Relaxed structures: amorphous In50Mg30Zn20 oxide

A learned potential made each cell by melting and quenching, and DFT then relaxed it at 0 K.

A cell of the glass, with its volume free (In22Mg13O55Zn9), relaxed in r2SCAN+rVV10:
99
Lattice="10.754 0 0 0 10.754 0 0 0 10.754" pbc="T T T"
In 6.496 4.026 0.048
In 1.201 7.555 0.021
O 7.746 2.205 0.168
O 10.386 3.852 0.215
O 4.696 5.181 0.639
O 5.202 7.964 0.596
O 7.651 9.754 0.614
In 1.523 0.254 0.76
Mg 9.587 2.128 0.752
Mg 3.624 3.524 0.839
O 9.788 7.62 0.99
O 7.683 5.347 1.138
In 6.494 0.797 1.309
O 5.263 2.606 1.402
O 1.719 9 1.493
Zn 0.576 4.505 1.712
Zn 3.767 8.924 1.659
O 1.34 6.295 1.851
Mg 8.126 8.364 1.879
Mg 5.513 6.576 2.063
O 2.4 3.756 2.317
O 4.842 10.483 2.26
O 9.688 1.505 2.578
O 1.686 0.886 2.739
In 0.185 7.796 2.842
Mg 8.281 5.475 3.012
O 7.112 7.183 3.132
O 3.795 7.532 3.053
In 2.888 5.624 3.176
Mg 3.539 0.77 3.339
O 9.243 9.133 3.294
O 6.887 1.256 3.419
In 5.658 3.163 3.364
O 10.452 3.959 3.359
O 4.942 5.161 3.404
Zn 1.226 2.677 3.504
In 10.567 10.711 3.577
O 7.418 4.033 3.949
O 9.71 6.511 4.025
Zn 5.822 10.434 4.048
In 8.681 2.394 4.174
O 1.119 9.089 4.313
O 4.282 2.159 4.543
Mg 3.043 8.445 4.642
O 3.829 10.222 4.804
In 8.25 7.897 4.855
O 2.059 5.28 5.065
In 10.687 5.036 5.185
In 5.587 5.926 5.215
O 9.598 0.628 5.359
O 1.62 2.24 5.376
O 6.733 9.439 5.384
O 9.53 3.323 5.843
O 4.23 7.43 5.93
Mg 2.938 3.671 5.962
O 7.346 6.429 6.089
Zn 0.431 9.408 6.122
In 2.862 0.661 6.244
Zn 5.455 2.328 6.177
O 4.918 4.251 6.2
Mg 0.007 1.887 6.425
O 9.402 8.691 6.489
Zn 5.118 9.09 6.688
In 8.118 10.421 6.664
O 6.986 1.496 6.899
O 1.545 8.042 7.025
O 10.159 5.617 7.088
O 0.991 0.184 7.279
O 3.756 2.217 7.333
In 2.995 6.613 7.457
Mg 9.143 4.046 7.61
O 3.818 10.169 7.654
O 2.566 4.624 7.85
In 10.4 7.413 8.005
O 6.47 8.697 8.04
Mg 4.514 4.146 8.122
In 7.074 6.608 8.133
O 10.513 2.669 8.278
O 5.066 6.026 8.457
Mg 2.193 9.37 8.568
O 8.685 0.069 8.656
Zn 10.596 0.736 8.829
In 7.178 1.581 8.986
O 7.9 4.737 9.025
In 3.919 1.279 9.22
O 5.523 2.968 9.257
In 1.109 3.942 9.277
O 8.598 7.494 9.311
O 2.859 7.567 9.423
O 0.319 8.943 9.371
O 0.412 5.981 9.609
O 5.7 0.405 10.005
In 6.16 9.154 9.981
O 2.836 10.515 10.101
O 2.547 2.681 10.216
Zn 4.322 6.601 10.181
Mg 9.312 9.447 10.187
In 9.213 5.772 10.518
O 10.412 0.523 10.74

A cell of the glass, with its volume free (In22Mg13O55Zn9), relaxed in r2SCAN+rVV10:
99
Lattice="10.7363 0 0 0 10.7363 0 0 0 10.7363" pbc="T T T"
Mg 2.682 1.787 0.069
In 5.744 4.003 0.057
In 9.369 5.059 0.172
O 3.503 8.824 0.157
O 1.129 0.488 0.541
O 5.339 5.961 0.557
O 2.103 6.098 0.662
O 9.894 3.205 0.955
Mg 0.687 7.323 1.187
Mg 5.935 0.75 1.299
In 8.195 8.576 1.342
O 2.218 3.311 1.42
O 6.18 9.373 1.386
O 3.872 0.813 1.504
O 9.491 6.576 1.579
O 5.918 2.768 1.669
Zn 0.151 10.425 2.041
In 3.256 9.566 2.094
O 1.319 8.852 2.317
Mg 3.932 2.562 2.471
In 2.629 5.446 2.514
In 0.405 3.108 2.623
In 5.579 6.039 2.676
O 3.887 7.272 2.821
O 9.439 9.322 2.826
O 7.084 0.633 2.92
O 7.148 7.4 3.002
O 4.263 4.436 3.151
O 0.889 6.137 3.318
O 10.638 1.2 3.353
In 8.756 5.941 3.503
In 6.155 9.348 3.518
In 6.647 2.59 3.686
Mg 0.318 8.032 3.892
Mg 8.861 0.224 3.968
O 9.818 4.178 3.977
O 4.163 9.796 3.97
O 6.901 4.86 4.133
O 4.698 2.05 4.342
O 1.793 3.356 4.303
Zn 3.465 7.858 4.623
Zn 0.936 1.557 4.986
Zn 0.884 5.087 4.97
O 9.56 7.128 4.975
O 8.038 1.857 5.13
Mg 3.628 3.533 5.092
O 7.364 9.824 5.079
O 1.723 8.103 5.229
Mg 3.91 0.518 5.288
Zn 9.293 3.232 5.595
O 5.195 7.759 5.595
O 10.014 10.247 5.655
O 4.1 5.2 5.924
O 2.126 0.446 6.009
In 6.086 5.849 5.97
In 8.636 8.66 6.168
In 6.913 0.596 6.43
O 0.1 2.314 6.631
In 1.058 9.47 6.582
O 0.703 5.366 6.828
Mg 9.555 6.157 6.751
O 4.954 10.611 6.879
O 3.437 2.608 7.009
O 7.644 6.957 7.029
O 8.907 4.376 7.088
Zn 9.733 0.82 7.291
In 4.451 8.618 7.315
O 10.256 7.941 7.534
Mg 1.825 1.594 7.728
O 6.468 2.139 7.698
O 8.182 10.203 7.807
In 3.915 4.423 7.88
Mg 10.685 3.83 7.982
O 5.955 5.003 7.976
O 2.472 8.549 7.99
Zn 7.601 3.582 8.211
In 1.191 6.785 8.392
O 0.375 10.602 8.424
In 4.709 1.437 8.49
O 8.98 2.057 8.861
O 2.903 5.754 9.023
In 6.886 6.585 9.035
O 2.959 0.653 9.149
O 5.249 7.888 9.069
In 9.606 9.085 9.23
O 1.193 2.794 9.319
O 10.723 5.284 9.416
Zn 7.701 0.657 9.456
O 4.191 3.15 9.779
In 1.923 9.74 9.809
O 5.911 0.444 10.023
O 7.575 4.67 9.987
O 8.158 7.798 10.116
O 0.566 8.147 10.125
In 10.371 1.601 10.336
Zn 1.763 4.452 10.324
Mg 5.338 9.331 10.385
Mg 3.741 6.873 10.467
O 9.032 10.502 10.724

A cell of the glass, with its volume free (In22Mg14O56Zn9), relaxed in r2SCAN+rVV10:
101
Lattice="10.7625 0 0 0 10.7625 0 0 0 10.7625" pbc="T T T"
In 0.383 8.068 0.032
Zn 4.443 4.689 0.071
In 8.611 10.654 0.243
O 4.542 2.697 0.429
O 2.282 0.956 0.605
O 0.838 3.297 0.892
O 4.391 7.906 0.94
Mg 5.841 1.086 1.024
O 7.593 6.489 1.004
In 3.429 9.907 1.171
O 3.029 5.024 1.323
In 6.577 8.321 1.336
O 10.232 9.496 1.252
Zn 8.372 3.138 1.44
In 2.782 2.898 1.497
In 0.481 0.67 1.64
O 9.299 1.372 1.647
In 0.675 5.185 1.796
O 7.105 10.307 1.805
O 1.267 7.232 1.857
Zn 3.264 6.768 2.153
O 6.822 2.305 2.276
O 9.458 4.449 2.4
O 4.554 0.12 2.745
O 1.888 9.983 2.737
Zn 8.159 5.852 2.823
In 0.264 8.612 3.153
In 8.009 0.768 3.278
O 0.95 1.729 3.399
Zn 5.578 3.126 3.449
O 6.276 7.957 3.367
O 3.628 2.943 3.496
O 9.406 7.157 3.712
In 2.892 0.847 3.789
O 6.731 4.781 3.94
O 0.952 4.963 3.925
O 3.549 6.191 4.023
Mg 5.413 9.627 4.003
O 9.695 10.089 4.028
Mg 10.393 3.492 4.075
O 8.899 2.127 4.616
Mg 2.674 4.342 4.632
In 5.573 6.371 4.57
O 7.088 10.285 4.798
In 8.333 8.565 4.858
O 1.035 8.077 5.026
In 10.659 0.874 5.095
Mg 10.685 6.248 5.168
O 6.149 2.205 5.268
Mg 7.61 3.58 5.373
O 4.26 9.04 5.483
O 9.309 4.763 5.738
O 2.901 0.983 5.801
O 0.533 2.743 5.791
In 2.853 7.38 5.752
O 6.912 7.385 5.912
In 7.174 0.702 6.502
In 4.544 2.087 6.542
O 3.252 3.775 6.531
O 4.559 6.426 6.529
O 9.383 7.778 6.577
In 8.129 6.016 6.937
O 1.107 6.324 6.896
Zn 5.462 8.297 6.857
O 0.176 10.698 6.893
Zn 9.949 3.371 7.014
Mg 3.416 10.305 7.026
O 6.817 4.388 7.12
In 0.505 8.593 7.102
Mg 1.812 2.331 7.176
O 5.309 0.187 7.429
O 8.519 2.101 7.552
O 2.61 8.611 7.631
In 4.724 4.839 7.832
O 7.965 10.115 7.85
Mg 9.571 0.44 8.182
O 2.651 0.991 8.397
O 5.049 2.781 8.46
O 0.557 3.448 8.477
Mg 8.635 8.441 8.545
In 1.248 5.375 8.702
O 5.497 8.207 8.776
O 8.323 6.541 8.904
In 7.111 3.057 9.031
O 10.455 8.901 9.028
O 3.224 5.793 9.226
Mg 6.253 10.194 9.178
Zn 1.43 0.079 9.547
In 3.57 7.888 9.452
Mg 4.056 1.495 9.665
O 5.886 5.06 9.689
Zn 6.588 6.85 9.746
O 10.385 0.843 9.918
O 7.115 1.171 10.089
Mg 10.48 2.811 10.146
O 7.569 8.945 10.249
O 8.693 3.693 10.309
O 0.08 5.989 10.42
O 2.155 9.113 10.375
Mg 8.871 5.616 10.525
O 4.798 10.622 10.506

A cell of the glass, with its volume free (In22Mg13O55Zn9), relaxed in r2SCAN+rVV10:
99
Lattice="10.8062 0 0 0 10.8062 0 0 0 10.8062" pbc="T T T"
O 9.303 5.288 0.098
In 10.199 7.359 0.109
O 6.919 10.454 0.057
O 6.396 2.358 0.448
Zn 2.671 2.802 0.402
Mg 7.414 6.353 0.44
Mg 2.238 9.427 0.377
O 9.703 1.994 0.523
O 4.13 10.043 0.567
Mg 0.005 0.38 0.712
O 1.524 7.518 0.777
In 10.53 3.856 1.05
O 5.843 7.728 1.178
In 7.929 1.071 1.329
O 3.403 5.599 1.793
O 8.93 7.247 1.822
O 1.453 10.521 1.828
O 6.745 5.058 1.938
O 4.014 2.48 1.97
O 1.467 3.102 1.956
O 9.403 10.481 1.99
Mg 5.873 3.245 2.159
In 4.845 9.413 2.409
In 5.247 6.32 2.742
In 2.065 7.036 2.767
In 8.162 8.875 2.839
O 6.663 10.302 2.75
In 2.484 1.217 2.906
O 9.757 4.195 3.008
O 7.235 2.134 3.074
Mg 2.981 3.984 3.097
In 8.326 5.758 3.31
Mg 0.049 10.017 3.333
O 3.884 7.91 3.513
O 6.876 7.294 3.852
O 1.089 8.4 3.908
O 4.003 10.757 3.872
O 4.665 4.727 4.14
O 1.923 5.439 4.146
In 8.852 2.759 4.291
In 6.5 0.643 4.466
O 9.367 9.246 4.456
O 1.197 0.261 4.565
O 2.63 2.582 4.573
Zn 0.206 4.791 4.631
O 9.74 6.252 4.941
O 7.575 4.319 4.954
In 2.645 9.466 4.997
O 8.481 1.078 5.431
Mg 10.579 7.987 5.397
Zn 5.809 3.792 5.534
O 10.407 3.236 5.646
Mg 6.187 7.861 5.605
Zn 3.792 1.545 5.735
In 3.382 5.606 5.684
O 6.52 9.766 5.749
In 1.034 1.808 5.938
O 5.66 1.84 5.939
Mg 8.507 9.952 6.064
Zn 8.429 5.463 6.212
O 4.421 7.294 6.335
O 1.642 8.437 6.597
O 3.658 10.463 6.757
O 7.201 6.862 6.957
O 4.842 4.567 7.056
O 9.576 8.688 7.086
O 2.071 5.033 7.205
Mg 9.059 1.555 7.271
O 2.595 2.212 7.292
In 5.787 10.781 7.517
O 0.133 0.679 7.591
O 7.886 0.089 7.896
O 9.284 5.407 7.9
In 3.432 8.406 7.857
Mg 3.345 3.801 8.06
In 5.616 6.253 8.139
Mg 8.791 7.266 8.112
In 0.41 9.336 8.182
In 0.452 5.33 8.354
O 5.459 8.91 8.543
In 2.806 0.689 8.65
O 9.328 2.826 8.64
O 4.808 1.206 8.96
O 0.2 7.289 9.001
O 3.875 6.818 9.226
O 2.282 9.559 9.217
Zn 10.803 1.983 9.327
Mg 8.496 4.369 9.358
O 6.688 5.164 9.624
In 8.346 9.817 9.572
O 8.202 7.758 9.909
O 3.752 3.909 9.975
Zn 5.626 3.644 10.11
O 1.575 1.426 10.227
O 1.113 4.575 10.217
O 10.349 9.776 10.158
Zn 5.535 8.787 10.426
In 2.782 5.813 10.632
Zn 5.262 0.802 10.796

A cell of the glass, with its volume free (In22Mg13O54Zn8), relaxed in r2SCAN+rVV10:
97
Lattice="10.8123 0 0 0 10.8123 0 0 0 10.8123" pbc="T T T"
Mg 3.937 2.402 0.034
O 4.956 6.258 0.329
In 8.953 8.23 0.269
O 1.891 6.574 0.54
O 10.768 1.013 0.614
O 3.081 4.063 0.587
O 8.578 10.291 0.612
Zn 6.818 6.201 0.837
In 9.199 4.46 0.906
In 6.798 0.43 1.01
O 2.666 1.228 1.082
O 0.199 8.87 1.238
O 5.385 1.962 1.295
O 4.954 10.086 1.419
O 0.317 4.078 1.501
O 9.548 6.509 1.507
O 7.371 7.868 1.827
O 7.312 4.65 1.939
In 3.701 5.528 1.895
In 1.071 2.271 2.036
Mg 10.034 10.53 2.102
In 0.683 6.973 2.225
Zn 3.907 0.757 2.52
In 5.676 8.626 2.61
O 7.774 1.17 2.803
In 6.317 2.753 2.913
Mg 8.838 7.53 3.138
O 4.82 6.914 3.183
O 4.765 4.261 3.331
O 2.24 6.059 3.329
O 10.663 1.189 3.422
O 9.244 9.414 3.703
O 2.047 2.856 3.819
O 2.861 10.588 3.943
In 6.459 5.394 3.953
O 10.631 7.082 4.122
O 4.981 1.508 4.162
Mg 9.12 2.394 4.212
Zn 1.185 4.627 4.337
Mg 7.844 10.622 4.285
O 10.162 4.085 4.372
O 6.201 9.453 4.457
O 7.334 3.519 4.634
O 7.909 6.701 4.601
In 1.385 0.939 4.87
In 3.767 3.236 4.94
In 3.568 6.835 4.889
In 4.487 10.476 5.27
In 10.423 8.742 5.358
O 8.41 1.114 5.62
In 9.407 5.528 5.617
O 5.494 6.177 5.718
Zn 6.596 7.816 5.718
O 2.656 5.116 5.792
O 3.665 8.605 6.02
Mg 6.736 2.134 6.096
O 0.312 10.479 6.192
O 2.571 1.952 6.363
O 5.075 3.287 6.513
O 10.077 7.231 6.764
O 5.423 0.574 6.921
Zn 9.592 0.586 7.11
O 10.735 4.379 7.116
O 7.456 8.631 7.143
In 6.207 4.808 7.344
O 8.176 5.503 7.456
Mg 3.081 5.824 7.564
O 7.391 2.93 7.811
In 1.455 3.003 7.792
Mg 4.334 2.027 7.861
Mg 3.249 8.838 7.922
Mg 8.538 7.393 8.159
In 6.659 10.219 8.188
In 0.322 6.156 8.282
O 2.049 7.37 8.293
O 4.809 5.942 8.381
In 9.202 3.655 8.478
O 8.561 0.057 8.613
O 10.644 1.84 8.558
O 2.142 4.71 8.856
O 4.967 8.986 8.884
O 2.808 1.877 9.125
O 5.005 3.276 9.372
O 10.202 7.844 9.404
Zn 5.624 7.31 9.487
Zn 6.681 2.493 9.647
O 2.496 9.803 9.649
O 10.269 4.9 9.831
O 5.915 0.565 9.86
Mg 4.101 4.902 9.894
O 7.512 7.117 9.926
In 1.474 0.741 10.12
Mg 9.302 0.991 10.128
In 1.281 8.226 10.262
Zn 4.378 10.112 10.354
O 8.417 2.794 10.482
Mg 1.33 4.732 10.74

A cell of the glass, with its volume free (In22Mg13O55Zn9), relaxed in r2SCAN+rVV10:
99
Lattice="10.8446 0 0 0 10.8446 0 0 0 10.8446" pbc="T T T"
In 3.47 7.747 0.065
O 10.232 7.377 0.35
Zn 1.802 10.836 0.449
O 5.674 0.962 0.497
In 10.099 2.169 0.515
O 6.646 3.579 0.723
Zn 4.834 4.219 0.98
O 1.671 8.85 0.956
O 7.434 9.092 0.983
O 9.493 4.127 1.123
O 4.085 6.092 1.242
O 6.997 6.242 1.217
O 8.631 0.955 1.371
O 4.431 8.892 1.563
Zn 6.933 1.899 1.796
O 1.011 5.681 1.754
O 0.74 2.486 1.949
Mg 4.843 10.78 1.876
Mg 7.778 4.627 2.041
Mg 0.414 7.609 2.017
O 2.926 0.396 2.051
In 5.825 7.515 2.275
In 8.425 10.1 2.622
O 4.074 3.541 2.653
Mg 2.732 9.349 2.692
In 2.451 2.229 2.946
In 10.77 4.195 2.926
In 2.877 5.681 2.892
O 6.389 0.257 2.996
O 9.919 8.555 3.155
O 7.024 3.169 3.471
O 9.098 5.384 3.591
O 1.906 7.745 3.579
O 7.029 8.434 3.772
O 4.61 6.569 3.948
O 1.775 4.331 4.06
O 4.05 9.638 4.305
In 5.128 2.881 4.433
In 8.651 7.286 4.372
O 10.1 2.773 4.517
O 8.846 0.134 4.581
Zn 0.443 8.728 4.706
In 6.092 10.072 4.762
O 1.261 10.491 4.767
O 3.14 2.087 4.939
In 8.054 2.058 4.947
In 3.361 7.849 5.221
Zn 3.01 0.182 5.428
Zn 9.196 4.61 5.393
In 10.724 0.983 5.515
Zn 5.766 5.998 5.495
O 6.139 1.279 5.591
O 5.135 4.231 5.948
O 7.655 6.188 5.931
O 9.915 7.986 5.924
In 1.899 3.81 6.06
O 0.053 4.883 6.445
O 1.875 7.398 6.576
O 8.377 3.374 6.66
O 4.681 7.206 6.72
O 6.842 9.518 6.692
O 3.955 10.618 6.976
O 0.92 2.236 7.129
O 9.819 0.335 7.249
In 8.917 9.337 7.225
In 5.853 0.448 7.534
In 0.109 6.719 7.486
O 2.944 4.685 7.657
Mg 7.882 5.623 7.812
In 10.049 3.442 7.989
In 4.893 3.978 8
Mg 3.065 6.833 8.088
In 5.791 8.188 8.144
O 10.219 8.374 8.64
O 5.716 2.113 8.671
Mg 3.435 10.175 8.741
O 9.598 5.404 8.754
O 6.608 4.671 8.867
Mg 1.351 1.714 9.03
O 7.417 7.217 8.969
Mg 9.491 0.494 9.139
O 2.583 8.578 9.195
O 5.34 9.917 9.197
O 8.111 10.046 9.219
O 4.671 6.823 9.44
O 8.943 2.324 9.482
O 1.435 6.267 9.478
Zn 2.302 4.498 9.572
O 2.857 0.818 9.785
Mg 7.156 3.026 9.756
O 0.65 3.437 9.766
Mg 0.816 8.237 9.986
O 3.955 3.729 10.115
Zn 4.414 1.825 10.234
Mg 6.304 6.015 10.233
O 0.225 0.563 10.267
In 8.624 8.234 10.312
Mg 6.709 10.398 10.541
In 10.641 5.365 10.677
